Relaxed structures: amorphous Y88Al12 oxynitride with 48% N

A learned potential made each cell by melting and quenching, and DFT then relaxed it at 0 K.

A cell of the glass, with its volume free (Al5N25O27Y38), relaxed in r2SCAN+rVV10:
95
Lattice="11.4442 0 0 0 11.4442 0 0 0 11.4442" pbc="T T T"
O 6.889 2.338 0.064
Y 4.387 6.268 0.116
Y 9.711 7.787 0.195
O 3.86 2.051 0.524
O 1.528 10.647 0.616
N 9.884 0.572 0.716
N 5.409 11.207 0.789
Y 10.904 4.832 1.033
N 7.701 9.209 0.962
Y 2.663 3.721 1.335
O 4.92 7.998 1.406
Y 1.814 8.273 1.375
O 5.716 5.015 1.468
N 8.775 5.8 1.457
N 2.145 5.979 1.476
Y 8.687 2.156 1.611
Y 3.326 0.115 1.779
Y 7.054 7.255 1.945
N 11.032 8.627 1.891
Y 11.256 10.821 1.967
Y 6.754 10.691 2.521
O 1.869 1.763 2.554
N 3.011 9.414 2.923
N 10.455 3.261 2.998
Al 4.457 8.281 3.067
Al 0.361 2.044 3.363
O 3.302 4.069 3.389
N 7.862 0.933 3.511
Y 5.39 4.65 3.63
Y 8.862 5.076 3.62
O 4.47 0.764 3.703
Y 2.425 6.05 3.791
O 11.139 0.499 3.898
O 5.736 9.282 3.914
N 4.709 6.708 3.984
N 8.168 7.133 4.012
Y 10.313 7.916 3.954
N 0.018 6.047 4.139
O 7.309 3.742 4.318
Al 11.209 4.291 4.548
Y 3.053 2.266 4.681
Y 9.427 1.575 4.932
O 0.897 2.918 4.877
Y 3.767 10.244 4.944
Y 6.239 1.533 5.052
Y 6.556 7.618 5.357
O 4.88 3.233 5.492
O 2.423 0.395 5.73
N 9.897 4.053 5.8
O 2.29 5.327 5.93
O 10.919 8.585 6.023
N 2.489 8.789 6.189
O 5.212 11.37 6.348
Y 7.821 4.146 6.548
Y 0.916 10.476 6.477
O 6.213 5.767 6.64
Y 0.958 6.993 6.604
N 7.856 1.835 6.8
O 10.081 11.284 6.83
Y 4.033 4.795 7.016
Y 0.67 3.315 7.16
N 7.59 8.628 7.214
Y 3.582 0.703 7.744
N 2.811 2.857 7.7
Y 9.636 9.188 7.717
Al 9.345 1.123 7.811
Y 6.599 10.542 7.789
O 0.483 5.184 8.198
Y 3.262 8.623 8.333
O 4.042 6.521 8.447
N 10.524 2.352 8.511
N 1.917 10.823 8.493
Y 6.269 7.109 8.588
O 1.056 7.915 8.597
O 7.742 4.415 8.888
O 8.222 0.289 9.022
N 5.332 9.269 8.973
Y 7.111 2.265 9.209
Y 9.984 4.611 9.264
N 5.066 1.494 9.457
Y 3.051 2.738 9.913
Y 1.506 6.16 9.948
N 10.079 9.414 9.975
Y 0.908 9.686 10.066
O 3.33 4.675 10.583
Y 10.991 1.872 10.655
N 10.886 6.151 10.706
O 2.663 8.106 10.724
N 6.495 6.781 10.781
Y 8.639 10.713 10.952
N 9.574 3.464 11.22
Y 5.609 9.24 11.181
Al 5.367 1.35 11.33
O 1.118 3.201 11.258
Y 7.426 4.792 11.396

A cell of the glass, with its volume free (Al6N27O30Y41), relaxed in r2SCAN+rVV10:
104
Lattice="11.6431 0 0 0 11.6431 0 0 0 11.6431" pbc="T T T"
N 5.604 1.634 0.047
Y 2.506 9.083 0.1
Y 9.707 9.744 0.146
Y 0.857 0.614 0.429
Y 7.748 0.932 0.559
Y 11.613 7.055 0.642
O 0.296 9.667 0.724
O 2.512 2.108 0.85
Y 6.165 3.757 0.833
Y 9.455 3.962 0.831
O 1.831 5.976 1.112
O 11.203 2.584 1.181
Y 1.336 3.856 1.205
O 5.323 9.952 1.32
Y 7.683 6.888 1.369
Y 4.149 0.394 1.465
O 9.534 8.099 1.591
O 8.958 11.158 1.729
O 2.768 8.447 2.116
O 8.129 2.61 2.183
N 0.58 0.31 2.77
O 6.182 4.802 2.79
N 9.381 5.511 2.761
Y 1.245 9.859 2.949
Y 10.202 1.18 2.964
O 0.032 7.103 3.08
O 3.843 1.889 3.248
Al 9.915 7.301 3.178
O 1.951 4.11 3.318
Y 2.268 6.597 3.324
N 6.894 7.805 3.28
Y 4.741 8.93 3.34
Y 8.066 9.892 3.397
O 3.354 10.746 3.395
Al 6.058 6.283 3.838
Y 8.049 4.116 3.992
Y 1.633 1.769 4.075
N 4.299 6.519 4.115
Y 4.317 3.884 4.181
Y 11.36 4.812 4.184
N 11.136 2.622 4.413
N 6.262 10.601 4.549
O 9.064 11.634 4.527
N 9.659 8.552 4.577
Y 4.511 0.39 4.707
O 1.781 8.619 4.684
O 5.682 2.243 5.222
O 1.3 5.921 5.341
N 6.742 5.562 5.444
Y 0.001 7.705 5.64
N 9.928 5.717 5.802
Y 8.21 7.254 5.82
Y 7.498 0.982 5.858
O 8.379 3.022 5.872
N 2.611 0.693 6.051
Y 2.408 9.984 6.24
Y 9.814 10.4 6.238
N 3.782 4.21 6.301
Al 6.087 9.957 6.311
Y 10.411 2.464 6.446
Y 4.733 6.404 6.369
N 4.611 8.856 6.501
O 7.728 9.291 6.906
N 0.176 9.671 6.859
Y 4.434 2.289 7.126
O 5.978 11.597 7.146
N 9.334 0.669 7.315
Y 2.008 5.127 7.255
Y 7.487 4.342 7.402
Al 10.724 5.279 7.384
N 0.227 3.784 7.613
O 0.082 6.702 7.817
Y 1.563 0.569 8.24
O 6.326 2.694 8.24
O 7.2 6.42 8.401
O 9.475 4.637 8.512
N 3.623 6.378 8.511
Y 4.075 8.607 8.687
N 2.399 10.078 8.798
Y 0.283 8.625 8.9
N 3.698 1.159 9.037
Y 7.783 9.265 9.259
Y 6.157 0.678 9.353
Y 9.627 0.879 9.479
Y 11.474 3.536 9.821
N 0.154 1.206 9.908
N 9.86 8.5 9.854
N 5.27 10.226 9.879
Al 3.583 11.133 9.892
Y 9.12 6.262 9.989
Y 5.924 6.229 10.202
N 8.183 11.148 10.431
O 1.858 4.019 10.471
Y 2.801 6 10.628
O 1.317 7.633 10.598
Y 3.623 2.618 10.714
O 8.914 2.331 10.956
O 4.306 7.839 11.018
N 7.084 8.057 11.113
O 4.593 4.646 11.213
N 10.755 5.31 11.238
Al 5.616 9.162 11.397
N 7.547 5.171 11.48
N 2.813 11.242 11.558

A cell of the glass, with its volume free (Al5N26O27Y39), relaxed in r2SCAN+rVV10:
97
Lattice="11.4314 0 0 0 11.4314 0 0 0 11.4314" pbc="T T T"
O 0.299 3.966 0.024
O 9.408 1.137 0.511
N 6.142 3.42 0.595
N 10.927 6.799 0.593
N 2.316 1.821 0.687
Y 7.001 8.283 0.745
N 9.113 9.403 0.695
Al 10.467 5.039 0.816
Al 3.985 6.078 0.998
Al 5.227 11.189 0.975
Y 1.207 8.384 1.268
N 3.238 7.683 1.429
Y 4.107 3.035 1.472
Y 7.331 1.768 1.596
N 1.077 10.642 1.647
O 5.713 9.661 1.744
Y 10.311 11.081 1.905
Y 0.54 2.729 2.049
N 4.965 1.005 2.37
Y 9.765 7.723 2.523
N 10.508 4.529 2.597
Y 2.774 0.439 2.739
N 4.095 5.095 2.676
N 7.569 7.154 2.693
Y 6.338 5.149 3.015
N 0.95 7.498 3.343
O 7.591 0.097 3.373
N 10.515 1.422 3.518
N 2.184 2.509 3.509
N 7.217 3.196 3.534
O 10.236 9.651 3.616
Y 3.13 7.1 3.652
Y 6.228 9.91 3.839
Y 9.363 3.305 4.12
Y 0.139 5.706 4.335
Y 6.098 1.545 4.55
Y 0.756 9.288 4.597
O 2.063 11.116 4.704
Y 3.331 3.929 4.772
Y 9.152 11.125 4.89
O 9.913 6.966 5.01
Y 0.789 1.598 5.136
O 5.998 5.824 5.112
Y 7.753 7.214 5.131
O 3.186 8.685 5.318
N 7.735 9.386 5.544
N 5.045 11.057 5.476
O 11.076 3.594 5.565
N 2.116 5.677 5.571
Al 3.353 10.432 5.794
O 4.986 2.92 5.94
O 7.829 1.027 6.115
O 10.796 0.413 6.5
O 2.173 2.709 6.49
O 8.517 3.95 6.644
Y 6.467 4.39 6.671
N 0.597 8.777 6.753
Y 2.453 7.432 7.132
Y 6.644 10.758 7.133
Y 0.984 4.301 7.189
Y 10.006 8.088 7.178
Y 9.442 2.082 7.262
O 8.042 6.771 7.335
O 2.663 11.015 7.352
Y 3.865 1.555 7.488
Y 0.52 10.64 8.017
N 5.608 0.705 8.495
O 10.7 3.57 8.515
O 4.305 7.343 8.497
Y 9.037 5.169 8.637
O 2.128 5.545 8.586
O 10.702 6.629 8.743
Y 6.54 7.474 8.847
O 9.953 9.732 8.806
N 6.608 4.706 8.996
O 8.639 1.569 9.2
N 3.933 2.983 9.249
Y 4.26 5.192 9.447
N 6.658 9.595 9.402
O 0.645 1.079 9.687
Y 6.148 2.389 9.818
Al 5.519 10.983 9.901
Y 2.014 2.964 10.322
Y 1.03 6.27 10.315
O 8.159 7.033 10.312
N 1.513 8.524 10.334
Y 10.248 2.458 10.419
Y 8.41 11.011 10.377
Y 10.019 8.18 10.481
Y 3.785 8.447 10.651
O 9.234 4.422 11.011
N 4.058 10.631 11.017
Y 1.894 11.258 11.096
Y 7.127 5.173 11.178
N 5.383 6.661 11.223
N 6.538 0.456 11.271
O 2.982 5.03 11.294

A cell of the glass, with its volume free (Al6N27O30Y41), relaxed in r2SCAN+rVV10:
104
Lattice="11.5497 0 0 0 11.5497 0 0 0 11.5497" pbc="T T T"
Y 8.612 4.969 0.539
O 1.17 7.513 0.526
Y 5.978 10.525 0.541
O 1.072 2.323 0.62
Y 6.895 2.032 0.675
Y 3.72 8.332 0.701
Y 5.33 5.198 0.759
Al 7.328 7.655 0.938
Y 3.317 2.559 1.003
Y 1.074 0.13 1.388
O 10.544 10.063 1.439
O 10.923 5.112 1.528
Y 1.812 5.496 1.558
Y 10.714 2.843 1.779
O 2.21 9.742 1.847
N 7.139 5.986 1.884
O 8.444 2.983 1.976
O 3.804 6.519 1.978
N 7.464 9.064 2.116
O 6.595 0.403 2.252
N 5.297 3.425 2.262
Y 0.521 8.472 2.489
Al 9.244 9.393 2.521
N 2.949 0.789 2.629
O 4.588 9.408 2.672
O 2.352 3.817 2.769
N 11.309 1.108 3.046
N 10.115 7.982 3.322
Al 3.22 10.581 3.265
Y 5.011 1.458 3.505
N 1.364 6.573 3.577
Y 8.896 1.201 3.807
Y 7.539 4.08 3.813
Y 10.496 5.766 3.796
Y 6.899 7.169 3.801
Y 4.159 4.499 3.866
Y 3.292 7.79 3.938
Y 6.583 10.274 3.861
O 9.053 10.549 3.907
Y 1.713 2.251 4.153
O 9.739 3.475 4.175
O 4.885 6.568 4.527
O 4.628 11.121 4.639
O 6.959 1.932 4.68
N 2.077 9.77 4.677
N 8.541 6.05 4.803
Y 11.406 11.192 4.96
N 3.818 2.599 5.158
Al 1.304 5.899 5.332
Y 9.478 8.429 5.427
N 7.163 8.776 5.358
O 9.752 0.958 5.741
N 0.919 4.149 5.695
N 6.203 4.588 5.722
O 11.42 6.824 5.994
O 2.645 6.81 6.125
N 1.168 1.05 6.169
Y 10.589 2.848 6.222
Y 3.222 11.483 6.317
Y 5.745 2.575 6.444
Y 4.663 5.942 6.705
Y 1.39 8.665 6.658
Y 7.85 5.749 6.794
N 10.992 9.78 6.752
Al 7.007 8.646 7.128
Y 2.388 3.031 7.266
O 9.376 4.354 7.464
N 8.759 7.786 7.682
O 5.953 7.288 7.772
O 4.198 1.343 7.874
Y 11.051 5.765 7.944
Y 0.14 0.158 8.206
N 4.075 4.372 8.161
Al 10.239 8.908 8.232
N 2.622 10.024 8.156
O 7.055 2.201 8.353
N 6.515 9.902 8.373
O 10.418 1.942 8.516
Y 7.739 0.036 8.757
O 1.063 4.475 8.758
O 1.69 1.745 8.96
N 0.005 7.755 9.049
Y 4.662 8.89 9.134
Y 8.786 3.238 9.347
N 9.467 10.194 9.331
Y 5.27 3.017 9.559
Y 2.787 5.515 9.577
Y 3.248 0.385 9.722
Y 7.892 8.38 9.791
O 3.194 7.583 10.117
Y 1.482 9.142 10.104
Y 0.294 2.829 10.174
O 10.226 4.829 10.165
N 0.675 11.213 10.58
N 6.981 3.942 10.876
O 3.945 10.141 10.899
O 7.594 0.103 11.012
N 4.761 1.494 11.124
Y 10.869 6.754 11.074
Y 9.98 11.272 11.188
O 9.876 2.129 11.269
N 5.981 8.259 11.275
N 3.286 4.532 11.416
N 8.821 7.23 11.444

A cell of the glass, with its volume free (Al5N25O27Y38), relaxed in r2SCAN+rVV10:
95
Lattice="11.3202 0 0 0 11.3202 0 0 0 11.3202" pbc="T T T"
O 1.106 6.456 0.239
N 3.402 0.681 0.283
N 4.332 6.694 0.342
O 0.177 1.221 0.351
O 5.727 3.777 0.497
N 8.861 3.785 0.574
N 7.193 1.334 0.84
O 7.271 6.432 0.854
O 1.456 9.085 0.932
Y 9.352 0.641 0.966
O 5.93 9.586 1.129
Al 7.243 3.121 1.302
O 10.046 7.203 1.375
Y 3.898 2.561 1.502
Y 1.706 11.275 1.47
Y 8.181 8.439 1.561
Y 11.156 3.08 1.901
Y 5.422 5.655 1.944
Y 0.928 7.258 2.232
Y 8.839 5.467 2.293
N 8.747 10.351 2.408
Y 6.582 0.063 2.628
N 1.807 2.302 2.719
Y 4.377 8.984 2.802
O 7.127 3.869 2.926
N 10.165 1.516 3.024
O 5.04 1.601 3.174
N 4.08 4.36 3.236
O 2.655 10.633 3.351
O 2.59 7.969 3.475
N 10.154 4.316 3.559
N 5.246 7.126 3.626
O 8.305 7.31 3.596
Al 2.432 3.727 3.688
O 1.564 5.311 3.662
Al 9.484 0.002 3.786
O 11.31 7.769 4.17
O 5.366 10.339 4.303
Y 5.523 3.251 4.524
Y 3.428 6.31 4.549
O 7.917 0.57 4.552
Y 8.871 2.82 4.586
Y 0.665 1.48 4.718
Y 3.732 0.628 4.849
Y 1.489 9.414 4.843
N 10.742 10.599 4.911
Y 11.096 5.675 4.979
Y 6.808 6.667 5.039
Y 9.512 8.643 4.984
O 2.715 2.902 5.284
O 7.224 4.4 5.604
Y 6.703 10.803 6.092
N 5.415 1.407 6.178
N 10.333 2.153 6.202
N 1.851 11.249 6.165
O 4.54 5.457 6.38
N 9.881 7.094 6.51
O 2.521 8.158 6.609
N 6.581 8.249 6.609
N 0.835 4.963 6.837
Y 10.695 0.12 7.07
Y 2.832 4.115 7.163
O 8.84 10.04 7.193
Y 6.337 4.367 7.619
Y 0.597 7.015 7.677
Y 4.667 7.514 7.662
Y 10.426 3.786 7.802
Al 5.076 1.434 7.977
Y 8.299 7.594 7.966
Y 2.364 10.152 8.106
N 4.56 3.16 8.594
O 3.77 0.417 8.684
O 8.206 3.85 8.71
N 6.471 0.512 8.889
O 0.841 0.177 9.025
O 2.737 5.889 9.03
N 6.312 6.178 9.007
O 1.016 8.556 9.221
Y 8.185 10.458 9.199
N 0.49 2.896 9.276
N 10.427 6.049 9.389
N 4.335 8.921 9.476
N 9.371 0.814 9.847
Y 2.553 1.829 9.824
Al 11.108 1.313 9.917
Y 7.58 2.145 9.979
Y 1.073 4.88 10.152
Y 4.431 4.857 10.254
N 8.436 8.478 10.298
Y 8.441 5.398 10.351
Y 4.98 10.904 10.499
Y 6.013 7.781 10.701
Y 2.663 7.86 10.693
Y 10.72 7.887 10.671
O 2.77 3.658 11.109

A cell of the glass, with its volume free (Al5N25O27Y38), relaxed in r2SCAN+rVV10:
95
Lattice="11.4315 0 0 0 11.4315 0 0 0 11.4315" pbc="T T T"
N 3.378 1.92 0.044
Y 2.084 9.793 0.013
O 5.238 9.382 0.178
O 8.918 4.205 0.255
O 3.72 5.468 0.337
O 8.466 1.446 0.434
Y 10.933 7.914 0.416
N 11.244 10.24 0.354
N 6.083 3.708 0.586
Y 7.395 8.801 0.68
N 0.304 3.296 0.957
Y 7.721 5.612 1.307
Y 6.524 1.734 1.564
Al 4.81 4.712 1.585
Y 1.679 5.194 1.663
N 9.033 7.619 1.741
Y 9.661 2.827 1.967
O 5.769 6.119 2.138
N 0.792 7.424 2.093
N 2.602 10.464 2.104
Y 3.238 1.801 2.227
Y 4.819 10.165 2.448
O 7.134 10.21 2.352
Y 0.393 0.001 2.47
N 3.648 3.972 2.774
N 5.085 0.838 3.122
O 8.981 4.808 3.106
O 7.652 2.333 3.286
Y 10.472 6.474 3.409
Y 1.922 8.764 3.351
N 10.489 1.427 3.511
Y 8.487 9.23 3.749
O 1.819 1.351 3.787
N 0.745 5.175 3.85
Y 5.227 6.901 4.03
O 4.071 8.808 4.148
N 0.368 10.047 4.396
Y 0.522 3.056 4.549
Y 6.712 0.88 4.692
N 6.873 8.121 4.765
Y 4.257 3.346 4.89
Y 8.236 3.857 5.016
O 9.69 7.69 5.209
Y 10.513 0.203 5.335
O 8.467 10.919 5.27
Y 2.166 5.764 5.521
Y 2.444 11.419 5.45
N 4.568 5.575 5.614
N 2.253 3.723 5.817
Al 8.048 7.359 5.941
N 6.387 2.88 5.953
O 10.132 3.466 6.111
O 3.866 1.396 6.262
Y 0.191 8.576 6.353
Y 5.415 9.093 6.49
N 8.011 5.696 6.681
O 6.21 11.086 6.67
N 0.712 1.074 6.756
N 2.287 9.645 7.032
N 0.738 6.554 7.116
Y 5.903 4.96 7.281
O 7.624 8.49 7.283
Y 10.209 5.404 7.429
O 10.401 10.076 7.438
Y 2.218 2.588 7.563
Y 8.231 10.577 7.609
Y 5.618 1.565 7.702
Y 10.384 2.268 8.058
Y 0.801 10.954 8.387
O 8.494 1.098 8.697
N 5.049 8.956 8.712
Al 3.188 9.362 8.692
O 3.872 2.17 8.892
O 6.173 3.463 8.922
O 9.335 3.907 8.954
O 4.133 5.6 8.972
N 0.795 3.661 9.103
Y 1.799 6.165 9.12
Y 8.027 7.489 9.183
O 9.945 6.633 9.422
O 11.1 0.939 9.68
N 2.674 10.999 9.656
O 5.589 0.345 9.879
N 2.532 8.128 9.96
Al 5.902 10.032 9.963
Al 3.879 0.835 10.11
N 7.841 9.705 10.055
Y 7.813 2.962 10.204
Y 4.461 3.786 10.348
Y 4.548 7.242 10.491
Y 10.714 4.661 10.593
Y 9.489 11.323 10.726
Y 1.214 2.126 10.784
O 6.859 6.917 10.924
O 0.738 6.1 11.119
